Relaxed point defects in RbAc4Sb3S2 (R3m)

Each is one defect in a periodic cell, named by the atoms that it adds and removes. Nearby atoms may have rearranged, and its site needn't be the most stable one. Unless it was free, the lattice is the bulk crystal's, which may come from another functional.

One interstitial Ac atom (Ac29Rb7S14Sb21, charge +3), relaxed in r2SCAN+rVV10:
71
Lattice="-9.2929 -8.0479 0 2.3232 -12.0718 0 0 -2.6826 19.6255" pbc="T T T"
Rb -4.707 -15.357 0.028
Rb 1.698 -12.468 0.033
Rb -7.057 -11.91 0.038
Rb -3.983 -8.378 0.034
Rb 0.168 -8.059 0.045
Rb -2.426 -4.168 0.039
Rb -2.33 -12.074 0.051
S -6.758 -17.576 1.965
S -6.961 -9.134 1.959
S -4.878 -5.486 1.96
S -0.001 -5.366 2.216
S -0.105 -13.507 2.31
S -4.668 -13.278 2.308
S -2.191 -9.44 2.309
Ac -2.393 -14.773 3.726
Ac -6.97 -14.727 3.697
Ac 0.05 -10.782 3.726
Ac -4.629 -10.664 3.726
Ac -2.297 -6.721 3.698
Ac -0.024 -2.696 3.698
Ac -6.972 -6.709 3.799
Sb -6.97 -20.159 5.748
Sb -4.682 -16.079 5.748
Sb -6.971 -12.056 5.681
Sb -2.325 -12.071 5.7
Sb 0.014 -8.054 5.682
Sb -4.611 -8.024 5.742
Sb -2.339 -4.033 5.682
Ac -4.65 -13.39 7.744
Ac -0.019 -13.429 7.743
Ac -6.953 -9.399 7.747
Ac -2.302 -9.4 7.746
Ac 0.004 -5.363 7.723
Ac -6.984 -17.447 7.752
Ac -4.643 -5.35 7.752
Sb -4.644 -18.78 9.736
Sb -6.972 -14.754 9.735
Sb -4.635 -10.725 9.745
Sb -2.311 -6.705 9.736
Sb 0.001 -2.685 9.727
Sb -2.334 -14.751 9.759
Sb 0 -10.748 9.752
Ac -6.958 -20.124 11.74
Ac -4.652 -16.103 11.734
Ac -6.973 -12.07 11.733
Ac -2.327 -12.075 11.742
Ac 0.007 -8.051 11.724
Ac -4.64 -8.048 11.739
Ac -2.317 -4.02 11.73
Sb -2.305 -17.462 13.761
Sb -6.973 -17.446 13.785
Sb -4.677 -13.416 13.76
Sb 0.019 -13.389 13.761
Sb -6.962 -9.393 13.761
Sb -2.314 -9.39 13.785
Sb 0.011 -5.37 13.779
Ac -4.63 -18.759 15.741
Ac -2.32 -14.756 15.744
Ac -4.635 -10.756 15.747
Ac -0.024 -2.681 15.742
Ac -6.98 -14.807 15.761
Ac -0.025 -10.701 15.772
Ac -2.27 -6.692 15.758
S -0.057 -16.152 17.205
S -4.665 -16.017 17.204
S -2.245 -12.095 17.207
S -0.003 -8.049 17.271
S -6.693 -20.276 17.547
S -6.977 -11.754 17.545
S -4.924 -8.213 17.543
Ac -6.971 -9.39 19.341

S in place of one Rb atom (Ac28Rb6S15Sb21, charge -1), loosely relaxed in r2SCAN+rVV10:
70
Lattice="-9.2929 -8.0479 0 2.3232 -12.0718 0 0 -2.6826 19.6255" pbc="T T T"
Rb -4.691 -16.149 0.019
Rb -2.187 -12.082 0.031
Rb -7.032 -11.932 0.011
Rb 0.081 -8.186 0.015
Rb -4.715 -8.045 0.013
Rb -2.246 -3.9 0.027
S -4.643 -13.41 2.217
S -2.308 -9.391 2.218
S -4.638 -5.368 2.219
S 0.007 -5.362 2.213
S -6.953 -17.368 2.294
S -6.898 -9.417 2.297
S -0.078 -13.463 2.396
Ac 0.03 -10.739 3.646
Ac -6.987 -6.718 3.64
Ac 0.007 -2.652 3.647
Ac -2.347 -14.768 3.712
Ac -6.968 -14.731 3.688
Ac -4.619 -10.736 3.69
Ac -2.31 -6.704 3.661
Sb -6.962 -20.113 5.712
Sb -4.656 -16.113 5.721
Sb -6.966 -12.059 5.717
Sb -2.306 -12.062 5.725
Sb -4.642 -8.034 5.7
Sb 0.003 -8.046 5.705
Sb -2.309 -4.032 5.706
Ac -6.968 -17.429 7.714
Ac -4.633 -13.412 7.704
Ac 0.008 -13.416 7.706
Ac -6.956 -9.383 7.707
Ac -2.315 -9.377 7.707
Ac -4.634 -5.361 7.705
Ac 0.002 -5.357 7.704
Sb -4.639 -18.778 9.723
Sb -2.306 -14.76 9.714
Sb -6.962 -14.733 9.722
Sb -4.634 -10.726 9.728
Sb 0.013 -10.722 9.726
Sb -2.318 -6.698 9.733
Sb 0.005 -2.666 9.716
Ac -4.636 -16.094 11.721
Ac -2.292 -12.099 11.725
Ac -6.992 -12.04 11.744
Ac -4.655 -8.046 11.748
Ac 0.017 -8.017 11.742
Ac -6.961 -20.124 11.765
Ac -2.301 -4.011 11.755
Sb -6.95 -17.421 13.712
Sb -4.675 -13.391 13.676
Sb -2.302 -9.428 13.679
Sb -2.284 -17.402 13.756
Sb 0.038 -13.432 13.787
Sb -6.973 -9.383 13.774
Sb -0.001 -5.321 13.786
Ac -2.443 -14.646 15.717
Ac -2.295 -6.854 15.711
Ac -4.615 -18.747 15.769
Ac -6.967 -14.752 15.768
Ac -4.638 -10.718 15.757
Ac 0.028 -10.729 15.764
Ac 0.031 -2.663 16.055
S -0.235 -16.224 17.131
S -6.931 -19.949 17.18
S -4.646 -16.064 17.231
S -6.814 -12.123 17.178
S -2.307 -12.051 17.232
S -4.63 -8.054 17.229
S 0.007 -8.044 17.234
S 1.012 -15.501 18.624

S in place of one Rb atom (Ac28Rb6S15Sb21, charge -3), relaxed in r2SCAN+rVV10:
70
Lattice="-9.2929 -8.0479 0 2.3232 -12.0718 0 0 -2.6826 19.6255" pbc="T T T"
Rb -2.697 -12.172 0.004
Rb -2.53 -4.169 -0.001
S -2.344 -9.483 2.249
S -4.697 -5.401 2.247
S -4.645 -13.47 2.311
S -0.091 -13.439 2.266
S -0.112 -5.263 2.285
S -7.074 -17.348 2.465
S -6.935 -9.496 2.487
Ac -7.047 -14.679 3.635
Ac -7.062 -6.74 3.613
Ac -2.343 -6.749 3.628
Ac -2.36 -14.794 3.698
Ac -4.645 -10.782 3.722
Ac -0.029 -10.753 3.734
Ac -0.054 -2.657 3.742
Sb -4.679 -16.103 5.708
Sb -4.651 -8.038 5.702
Sb -0.033 -8.029 5.714
Sb -2.34 -4.047 5.721
Sb -6.979 -20.108 5.754
Sb -6.983 -12.074 5.762
Sb -2.313 -12.097 5.76
Ac -6.979 -17.415 7.712
Ac -4.634 -13.42 7.726
Ac 0.027 -13.42 7.741
Ac -6.945 -9.382 7.719
Ac -2.317 -9.374 7.725
Ac -4.65 -5.358 7.7
Ac -0.006 -5.357 7.72
Sb -4.638 -18.768 9.704
Sb -6.954 -14.727 9.711
Sb -2.28 -14.749 9.724
Sb -4.615 -10.727 9.732
Sb 0.033 -10.707 9.731
Sb -2.315 -6.673 9.731
Sb 0.047 -2.678 9.727
Ac -4.615 -16.077 11.716
Ac -4.647 -8.037 11.738
Ac -6.927 -20.132 11.779
Ac -6.925 -12.062 11.795
Ac -2.241 -12.068 11.774
Ac 0.036 -7.973 11.76
Ac -2.239 -3.972 11.797
Sb -6.93 -17.425 13.648
Sb -2.266 -17.395 13.655
Sb -4.562 -13.424 13.675
Sb -2.285 -9.319 13.668
Sb 0.112 -13.375 13.811
Sb -6.93 -9.402 13.788
Sb 0.072 -5.278 13.805
Ac -4.546 -18.73 15.705
Ac -2.22 -14.736 15.747
Ac -4.507 -10.734 15.723
Ac -2.281 -6.606 15.742
Ac -6.859 -14.839 15.769
Ac -0.022 -10.593 15.796
Ac -9.046 -10.612 16.401
S -6.965 -19.694 16.992
S -6.55 -12.3 17.021
S -4.5 -16.131 17.124
S -2.243 -12.104 17.212
S -4.591 -8.046 17.163
S -0.026 -7.882 17.162
S -0.056 -16.11 17.31
S -8.39 -10.231 19.14
Rb 0.364 -12.882 19.446
Rb -8.485 -13.435 19.47
Rb -4.983 -19.177 19.603
Rb -5.15 -10.728 19.613

S in place of one Ac atom (Ac27Rb7S15Sb21, charge -1), relaxed in r2SCAN+rVV10:
70
Lattice="-9.2929 -8.0479 0 2.3232 -12.0718 0 0 -2.6826 19.6255" pbc="T T T"
Rb -6.948 -20.113 0.112
Rb -4.65 -16.106 0.112
Rb -2.336 -12.081 0.12
Rb -4.629 -8.038 0.105
Rb 0.001 -8.028 0.129
Rb -2.339 -4.008 0.113
S -6.973 -17.435 2.309
S -4.592 -13.443 2.344
S 0.008 -13.404 2.306
S -2.315 -9.393 2.307
S -6.964 -9.324 2.34
S -4.644 -5.363 2.311
S -0.053 -5.395 2.343
Ac -2.311 -14.751 3.748
Ac -6.967 -14.72 3.686
Ac -4.668 -10.738 3.683
Ac 0.003 -10.725 3.742
Ac 0.029 -2.693 3.681
Ac -6.966 -6.692 3.751
Ac -2.331 -6.707 3.753
Sb -6.969 -12.064 5.745
Sb -6.97 -20.133 5.753
Sb -4.652 -16.081 5.761
Sb -2.327 -12.058 5.761
Sb -4.652 -8.061 5.764
Sb 0.005 -8.044 5.752
Sb -2.31 -4.01 5.759
Ac -6.969 -17.439 7.729
Ac -4.648 -13.404 7.74
Ac -4.639 -5.363 7.74
Ac -0.005 -5.365 7.734
Ac 0.007 -13.405 7.75
Ac -6.966 -9.39 7.754
Ac -2.324 -9.379 7.756
Sb -4.642 -18.762 9.742
Sb -6.98 -14.75 9.696
Sb -2.329 -14.748 9.758
Sb -4.66 -10.742 9.764
Sb 0.007 -10.712 9.758
Sb -2.316 -6.697 9.763
Sb 0.019 -2.696 9.754
Ac -6.946 -20.162 11.715
Ac -2.285 -12.033 11.745
Ac -2.358 -4.001 11.75
Ac -4.685 -16.08 11.753
Ac -6.958 -12.139 11.812
Ac -4.65 -8.046 11.774
Ac 0.032 -8.004 11.783
Sb -2.338 -17.431 13.734
Sb 0.036 -13.365 13.749
Sb -6.972 -9.382 13.719
Sb -2.328 -9.383 13.734
Sb -7.006 -17.51 13.834
S -6.928 -14.877 13.804
Sb -4.541 -13.418 13.809
Sb -0.088 -5.327 13.829
Ac -4.585 -18.784 15.895
Ac -2.248 -14.844 15.888
Ac -4.672 -10.684 15.875
Ac -0.127 -10.743 15.916
Ac -2.36 -6.749 15.888
Ac 0.038 -2.587 15.879
Rb -6.983 -14.742 17.096
S -7.019 -20.021 17.301
S 0.106 -16.1 17.307
S -2.394 -12.162 17.306
S -4.655 -8.054 17.31
S -4.144 -16.384 17.441
S -6.965 -11.477 17.44
S -0.524 -8.336 17.461

S in place of one Ac atom (Ac27Rb7S15Sb21, charge -3), loosely relaxed in r2SCAN+rVV10:
70
Lattice="-9.2929 -8.0479 0 2.3232 -12.0718 0 0 -2.6826 19.6255" pbc="T T T"
Rb -4.636 -16.127 0.102
Rb -2.315 -12.087 0.095
Rb -9.252 -8.079 0.101
Rb -4.636 -8.056 0.075
Rb -0.017 -8.05 0.093
Rb -2.326 -4.022 0.109
S -6.969 -17.442 2.306
S -4.584 -13.444 2.345
S 0.013 -13.412 2.306
S -2.315 -9.394 2.305
S -6.96 -9.33 2.343
S -4.635 -5.371 2.317
S -0.051 -5.399 2.349
Ac -6.961 -14.724 3.689
Ac -4.664 -10.739 3.696
Ac 0.006 -10.73 3.748
Ac 0.028 -2.693 3.7
Ac -2.31 -14.754 3.764
Ac -6.963 -6.7 3.765
Ac -2.325 -6.714 3.771
Sb -6.973 -12.059 5.733
Sb -2.323 -12.055 5.749
Sb 0.022 -8.052 5.749
Sb -6.971 -20.128 5.758
Sb -4.645 -16.085 5.759
Sb -4.644 -8.065 5.764
Sb -2.306 -4.01 5.766
Ac -4.664 -13.39 7.749
Ac -6.95 -17.435 7.78
Ac -0.009 -13.392 7.791
Ac -6.963 -9.383 7.787
Ac -2.303 -9.386 7.791
Ac -4.636 -5.373 7.783
Ac 0.01 -5.371 7.771
Sb -6.956 -14.746 9.693
Sb -2.403 -14.734 9.719
Sb -4.631 -10.73 9.746
Sb 0 -2.694 9.726
Sb -4.629 -18.764 9.76
Sb 0.049 -10.687 9.769
Sb -2.285 -6.72 9.763
Ac -2.436 -3.955 11.665
Ac -6.951 -20.147 11.785
Ac -6.974 -12.098 11.821
Ac -2.281 -12.03 11.768
Ac -4.633 -8.042 11.787
Ac -4.742 -16.08 11.894
Ac 0.124 -7.966 11.931
Sb -2.314 -17.458 13.736
S -7.391 -14.228 13.659
Sb 0.044 -13.443 13.744
Sb -6.916 -9.427 13.75
Sb -2.304 -9.365 13.747
Sb -6.955 -17.658 13.838
Sb -4.399 -13.406 13.78
Sb -0.378 -5.212 13.788
Ac -4.617 -18.797 15.849
Ac -4.64 -10.763 15.844
Ac -0.04 -10.751 15.844
Ac -2.251 -14.825 15.852
Ac -2.409 -6.785 15.937
Ac 0.041 -2.593 15.889
Rb -6.906 -14.849 16.789
S 0.115 -16.112 17.345
S -2.339 -12.17 17.327
S -4.671 -8.111 17.334
S -7.007 -20.061 17.355
S -6.96 -11.579 17.419
S -4.078 -16.438 17.465
S -0.491 -8.34 17.451

S in place of one Ac atom (Ac27Rb7S15Sb21, charge -2, atomic moments summing to 0.5 μB), relaxed in r2SCAN+rVV10:
70
Lattice="-9.2929 -8.0479 0 2.3232 -12.0718 0 0 -2.6826 19.6255" pbc="T T T"
Rb -4.64 -16.125 0.104
Rb -2.318 -12.084 0.108
Rb -9.252 -8.072 0.11
Rb -4.635 -8.054 0.088
Rb -0.008 -8.041 0.104
Rb -2.319 -4.016 0.118
S -6.97 -17.443 2.304
S -4.587 -13.444 2.34
S 0.012 -13.408 2.303
S -2.312 -9.396 2.305
S -6.964 -9.33 2.34
S -4.638 -5.369 2.313
S -0.048 -5.397 2.341
Ac -6.962 -14.726 3.682
Ac -4.665 -10.74 3.687
Ac 0.007 -10.73 3.745
Ac 0.026 -2.696 3.689
Ac -2.309 -14.753 3.754
Ac -6.964 -6.699 3.758
Ac -2.324 -6.712 3.759
Sb -6.976 -12.063 5.737
Sb -6.97 -20.136 5.755
Sb -4.649 -16.084 5.761
Sb -2.325 -12.057 5.752
Sb -4.645 -8.063 5.765
Sb 0.015 -8.051 5.753
Sb -2.306 -4.01 5.767
Ac -4.657 -13.393 7.743
Ac -6.959 -17.447 7.757
Ac -0.005 -13.395 7.772
Ac -6.963 -9.388 7.772
Ac -2.312 -9.388 7.778
Ac -4.637 -5.371 7.767
Ac 0.003 -5.374 7.76
Sb -6.959 -14.76 9.698
Sb -2.377 -14.737 9.742
Sb 0.007 -2.698 9.74
Sb -4.636 -18.767 9.764
Sb -4.647 -10.735 9.755
Sb 0.027 -10.697 9.78
Sb -2.296 -6.716 9.769
Ac -2.415 -3.975 11.683
Ac -6.948 -20.166 11.771
Ac -4.714 -16.097 11.845
Ac -6.959 -12.121 11.815
Ac -2.292 -12.022 11.764
Ac -4.634 -8.052 11.786
Ac 0.096 -7.983 11.886
Sb -2.298 -17.456 13.738
S -7.336 -14.372 13.701
Sb 0.015 -13.419 13.749
Sb -6.936 -9.42 13.742
Sb -2.307 -9.363 13.749
Sb -6.956 -17.632 13.817
Sb -4.465 -13.409 13.792
Sb -0.267 -5.202 13.809
Ac -4.608 -18.787 15.855
Ac -2.251 -14.841 15.875
Ac -4.645 -10.734 15.855
Ac -0.059 -10.738 15.861
Ac -2.386 -6.772 15.927
Ac 0.042 -2.565 15.911
Rb -6.924 -14.824 16.896
S -7.005 -20.033 17.344
S 0.113 -16.101 17.329
S -2.352 -12.167 17.309
S -4.66 -8.092 17.311
S -6.959 -11.553 17.415
S -0.493 -8.333 17.45
S -4.097 -16.423 17.46

Sb in place of one Rb atom (Ac28Rb6S14Sb22, charge -2), relaxed in r2SCAN+rVV10:
70
Lattice="-9.2929 -8.0479 0 2.3232 -12.0718 0 0 -2.6826 19.6255" pbc="T T T"
Rb -6.932 -12.094 0.009
Rb -1.988 -12.024 0.021
Rb -4.992 -8.033 0.015
Sb -6.977 -19.267 1.051
S -6.973 -17.039 2.225
S -4.621 -13.429 2.217
S -2.296 -9.384 2.192
S -4.664 -5.427 2.203
S -0.019 -5.35 2.2
S -0.181 -13.672 2.286
S -6.804 -9.657 2.293
Ac 0.08 -10.794 3.532
Ac -7.057 -6.792 3.532
Ac -2.321 -6.72 3.643
Ac -0.015 -2.601 3.566
Ac -2.39 -14.841 3.7
Ac -6.982 -14.62 3.745
Ac -4.554 -10.768 3.687
Sb -6.97 -20.131 5.708
Sb -4.703 -16.16 5.712
Sb -2.263 -12.113 5.712
Sb -6.974 -12.018 5.743
Sb -0.003 -8.081 5.673
Sb -4.657 -8.047 5.672
Sb -2.306 -4.049 5.7
Ac -7 -17.453 7.698
Ac -4.635 -13.438 7.682
Ac 0.021 -13.443 7.7
Ac -6.955 -9.37 7.704
Ac -2.326 -9.401 7.671
Ac -4.65 -5.38 7.67
Ac -0.006 -5.388 7.678
Sb -4.654 -18.78 9.715
Sb -6.974 -14.757 9.709
Sb -2.312 -14.776 9.707
Sb -4.637 -10.759 9.712
Sb -0.012 -10.743 9.726
Sb -2.338 -6.722 9.711
Sb 0.019 -2.703 9.712
Ac -6.972 -20.147 11.744
Ac -4.649 -16.1 11.709
Ac -6.972 -12.08 11.748
Ac -2.308 -12.108 11.734
Ac -4.674 -8.076 11.723
Ac -0.007 -8.03 11.728
Ac -2.306 -4.034 11.736
Sb -6.97 -17.437 13.682
Sb -2.323 -17.445 13.687
Sb -4.643 -13.435 13.707
Sb -2.333 -9.403 13.688
Sb 0.029 -13.448 13.763
Sb -6.997 -9.424 13.765
Sb 0.001 -5.33 13.766
Ac -4.637 -18.769 15.73
Ac -6.972 -14.78 15.743
Ac -0.015 -10.726 15.728
Ac -2.332 -6.727 15.738
Ac -2.339 -14.77 15.757
Ac -4.637 -10.758 15.752
Ac -0.005 -2.664 16.056
S -6.973 -19.945 17.108
S -0.092 -16.174 17.172
S -4.648 -16.104 17.205
S -6.891 -12.154 17.169
S -2.32 -12.08 17.198
S -4.653 -8.068 17.195
S -0.008 -8.053 17.203
Rb -4.666 -18.822 19.608
Rb 0.007 -10.776 19.605
Rb -2.326 -6.719 19.622

Sb in place of one Ac atom (Ac27Rb7S14Sb22, charge -2), relaxed in r2SCAN+rVV10:
70
Lattice="-9.2929 -8.0479 0 2.3232 -12.0718 0 0 -2.6826 19.6255" pbc="T T T"
Rb -6.965 -20.081 0.074
Rb -4.639 -16.152 0.072
Rb -2.3 -12.088 0.083
Rb -0.043 -8.079 0.079
Rb -4.621 -8.012 0.06
Rb -2.386 -4.007 0.072
S -6.982 -17.43 2.274
S -4.614 -13.431 2.277
S 0.001 -13.398 2.274
S -2.321 -9.39 2.273
S -6.97 -9.341 2.274
S -4.651 -5.357 2.282
S -0.037 -5.379 2.27
Ac -6.973 -14.725 3.661
Ac -2.326 -14.746 3.722
Ac -4.671 -10.737 3.662
Ac -0.003 -10.727 3.727
Ac -6.974 -6.706 3.721
Ac -2.324 -6.704 3.718
Ac 0.019 -2.692 3.658
Sb -6.976 -20.126 5.721
Sb -4.654 -16.082 5.724
Sb -6.977 -12.061 5.709
Sb -2.335 -12.058 5.725
Sb -4.648 -8.053 5.72
Sb -0.001 -8.037 5.724
Sb -2.313 -4.009 5.722
Ac -6.966 -17.434 7.722
Ac -4.657 -13.404 7.732
Ac 0 -13.41 7.745
Ac -6.971 -9.385 7.745
Ac -4.642 -5.363 7.734
Ac -0.007 -5.363 7.738
Ac -2.332 -9.39 7.753
Sb -4.644 -18.758 9.715
Sb -6.985 -14.744 9.695
Sb -2.354 -14.742 9.714
Sb -4.677 -10.728 9.725
Sb 0.034 -10.709 9.719
Sb -2.325 -6.707 9.727
Sb 0.019 -2.686 9.724
Ac -6.957 -20.147 11.713
Ac -2.293 -12.01 11.693
Ac -4.657 -8.033 11.745
Ac -2.373 -3.981 11.698
Ac -4.681 -16.075 11.751
Ac -6.961 -12.142 11.795
Ac 0.021 -8 11.764
Sb -2.347 -17.443 13.718
Sb -4.406 -13.397 13.736
Sb 0.017 -13.383 13.719
Sb -6.964 -9.403 13.712
Sb -2.338 -9.372 13.709
Sb -7.005 -17.534 13.77
Sb -0.207 -5.302 13.757
Sb -6.954 -14.691 14.428
Ac -4.612 -18.758 15.84
Ac -4.68 -10.714 15.833
Ac -0.097 -10.725 15.848
Ac -2.358 -6.744 15.844
Ac 0.027 -2.602 15.836
Ac -2.256 -14.839 15.855
S -7.024 -20.046 17.289
S 0.101 -16.107 17.303
S -2.378 -12.165 17.286
S -4.666 -8.07 17.258
S -6.977 -11.539 17.421
S -4.15 -16.391 17.455
S -0.53 -8.346 17.462
Rb -6.99 -14.78 18.177

Rb in place of one S atom (Ac28Rb8S13Sb21, charge +1), relaxed in r2SCAN+rVV10:
70
Lattice="-9.2929 -8.0479 0 2.3232 -12.0718 0 0 -2.6826 19.6255" pbc="T T T"
Rb -2.269 -11.998 0.015
Rb -6.908 -11.743 0.018
Rb -4.933 -8.056 0.002
Rb -2.128 -3.833 0.007
Rb 2.283 -12.049 0.051
S -4.654 -13.462 2.119
S 0.076 -5.399 2.113
S -6.905 -17.429 2.172
S 0.014 -13.427 2.179
S -6.985 -9.381 2.207
S -2.379 -9.438 2.212
S -4.514 -5.437 2.197
Ac 0.03 -10.732 3.631
Ac -6.939 -14.786 3.682
Ac -2.293 -14.777 3.679
Ac -4.646 -10.782 3.687
Ac -2.283 -6.759 3.711
Ac -6.944 -6.711 3.678
Ac 0.013 -2.712 3.681
Sb -6.962 -20.146 5.661
Sb -4.611 -16.123 5.684
Sb -6.964 -12.11 5.682
Sb -2.298 -12.108 5.655
Sb -4.624 -8.096 5.686
Sb 0.03 -8.094 5.685
Sb -2.314 -4.064 5.674
Ac -6.951 -17.494 7.694
Ac -4.63 -13.458 7.694
Ac 0.015 -13.465 7.687
Ac -2.296 -9.457 7.696
Ac -6.964 -9.439 7.682
Ac -4.629 -5.432 7.705
Ac 0.014 -5.424 7.7
Sb -4.644 -18.841 9.687
Sb -6.956 -14.816 9.685
Sb -2.312 -14.821 9.691
Sb -4.637 -10.781 9.699
Sb 0.024 -10.804 9.691
Sb -2.302 -6.776 9.692
Sb 0.012 -2.737 9.694
Ac -6.967 -20.184 11.705
Ac -4.642 -16.173 11.685
Ac -6.954 -12.142 11.677
Ac -2.315 -12.147 11.665
Ac -4.656 -8.098 11.671
Ac 0.019 -8.135 11.675
Ac -2.305 -4.099 11.668
Sb -6.961 -17.533 13.746
Sb -2.31 -17.5 13.697
Sb -4.634 -13.501 13.703
Sb 0.002 -13.501 13.732
Sb -6.977 -9.465 13.709
Sb -2.326 -9.445 13.674
Sb 0.019 -5.462 13.69
Ac -0.126 -10.777 15.637
Ac -4.509 -18.825 15.662
Ac -6.941 -14.854 15.712
Ac -2.322 -14.83 15.735
Ac -4.686 -10.812 15.705
Ac -2.295 -6.773 15.722
Ac -0.008 -2.886 15.669
S 0.008 -16.168 17.21
S -7 -12.132 17.194
S -2.375 -12.141 17.165
S -4.565 -8.135 17.214
S 0.005 -8.126 17.237
S -4.658 -16.224 17.275
Rb -7.143 -17.842 19.238
Rb -1.38 -10.149 19.5
Rb -3.833 -18.622 19.602

Rb in place of one S atom (Ac28Rb8S13Sb21, charge +3), relaxed in r2SCAN+rVV10:
70
Lattice="-9.2929 -8.0479 0 2.3232 -12.0718 0 0 -2.6826 19.6255" pbc="T T T"
Rb -6.605 -12.238 0.039
Rb -2.139 -11.96 0.019
Rb -2.638 -4.563 0.016
Rb -6.172 -19.283 0.064
Rb -4.619 -8.189 0.05
S 0.019 -13.378 2.22
S -6.975 -9.346 2.238
S 0.036 -5.275 2.206
S -4.607 -13.366 2.307
S -2.286 -9.342 2.263
S -4.732 -5.41 2.282
Ac -2.321 -14.767 3.728
Ac -4.629 -10.669 3.714
Ac -2.268 -6.656 3.737
Ac -0.028 -2.597 3.745
Ac -0.202 -10.816 3.844
Ac -6.965 -14.454 3.858
Ac -6.774 -6.803 3.917
Sb -6.993 -20.025 5.695
Sb -4.69 -16.054 5.681
Sb 0.036 -8.017 5.667
Sb -2.323 -3.973 5.738
Sb -2.378 -12.054 5.769
Sb -6.964 -11.942 5.773
Sb -4.578 -8.022 5.791
Ac -6.982 -17.37 7.767
Ac -4.683 -13.368 7.811
Ac -0.003 -13.366 7.792
Ac -6.991 -9.294 7.818
Ac -2.296 -9.339 7.813
Ac -4.655 -5.28 7.783
Ac -0.02 -5.304 7.779
Sb -2.347 -14.675 9.748
Sb -4.663 -10.656 9.734
Sb -2.345 -6.634 9.739
Sb -0.011 -2.617 9.747
Sb -4.661 -18.687 9.753
Sb -7.005 -14.687 9.754
Sb -0.006 -10.665 9.754
Ac -6.989 -20.034 11.769
Ac -4.68 -16.008 11.778
Ac -6.991 -12.002 11.784
Ac -2.353 -11.986 11.78
Ac -4.675 -7.969 11.778
Ac -0.038 -7.97 11.781
Ac -2.349 -3.942 11.781
Sb -2.358 -17.341 13.747
Sb -7.011 -17.344 13.762
Sb -4.675 -13.329 13.771
Sb -0.024 -13.307 13.76
Sb -7.006 -9.312 13.762
Sb -2.365 -9.307 13.769
Sb -0.032 -5.275 13.769
Ac -4.692 -18.686 15.765
Ac -6.999 -14.666 15.784
Ac -2.347 -14.653 15.79
Ac -4.686 -10.653 15.797
Ac -0.046 -10.616 15.789
Ac -2.388 -6.617 15.767
Ac -0.058 -2.575 15.787
S -4.634 -15.994 17.233
S -7.003 -19.939 17.323
S -0.025 -16.027 17.264
S -7.052 -11.981 17.349
S -2.348 -11.962 17.276
S -4.733 -8.001 17.252
S -0.048 -7.889 17.33
Rb -0.141 -5.126 19.352
Rb -4.256 -18.401 19.554
Rb -0.148 -10.562 19.587

Rb in place of one S atom (Ac28Rb8S13Sb21, charge +2, atomic moments summing to 0.2 μB), relaxed in r2SCAN+rVV10:
70
Lattice="-9.2929 -8.0479 0 2.3232 -12.0718 0 0 -2.6826 19.6255" pbc="T T T"
Rb 2.266 -12.094 0.044
Rb -2.257 -11.927 0.014
Rb -6.848 -11.829 0.023
Rb -2.026 -3.807 0.011
S 0.078 -5.41 2.139
S -6.91 -17.463 2.162
S -4.64 -13.447 2.163
S -0.002 -13.433 2.198
S -7.001 -9.403 2.233
S -2.374 -9.414 2.227
S -4.504 -5.424 2.206
Ac 0.021 -10.727 3.63
Ac -6.933 -14.792 3.681
Ac -2.292 -14.777 3.703
Ac -4.643 -10.762 3.68
Ac -6.938 -6.71 3.663
Ac -2.277 -6.745 3.727
Ac 0.01 -2.718 3.69
Sb -6.958 -20.147 5.665
Sb -4.62 -16.136 5.696
Sb -6.962 -12.118 5.697
Sb -2.301 -12.102 5.677
Sb -4.637 -8.087 5.691
Sb 0.041 -8.096 5.7
Sb -2.304 -4.059 5.706
Ac -6.947 -17.499 7.697
Ac -4.624 -13.46 7.688
Ac 0.019 -13.452 7.686
Ac -6.966 -9.434 7.682
Ac -2.308 -9.44 7.685
Ac -4.627 -5.422 7.697
Ac 0.015 -5.417 7.701
Sb -4.639 -18.843 9.699
Sb -6.954 -14.821 9.7
Sb -2.306 -14.822 9.703
Sb -4.636 -10.788 9.695
Sb 0.007 -10.795 9.696
Sb -2.31 -6.779 9.708
Sb 0.016 -2.74 9.697
Ac -6.97 -20.193 11.691
Ac -4.642 -16.171 11.683
Ac -2.322 -12.152 11.676
Ac -6.954 -12.145 11.678
Ac -4.656 -8.117 11.668
Ac 0.019 -8.135 11.673
Ac -2.298 -4.092 11.663
Sb -6.96 -17.55 13.749
Sb -2.278 -17.506 13.685
Sb -4.641 -13.509 13.7
Sb 0.006 -13.506 13.729
Sb -6.993 -9.471 13.722
Sb -2.351 -9.454 13.675
Sb 0.013 -5.474 13.683
Ac -4.486 -18.824 15.62
Ac -0.148 -10.772 15.604
Ac -6.95 -14.852 15.707
Ac -2.328 -14.842 15.728
Ac -4.678 -10.84 15.701
Ac -2.3 -6.793 15.719
Ac -0.012 -2.921 15.651
S -2.363 -12.16 17.149
S -4.697 -16.235 17.232
S -0.003 -16.176 17.21
S -7.014 -12.146 17.195
S -4.559 -8.161 17.198
S 0.033 -8.168 17.214
Rb -7.155 -17.993 19.261
Rb -1.612 -10.008 19.46
Rb -3.576 -18.379 19.554
Rb -5.053 -10.677 19.623
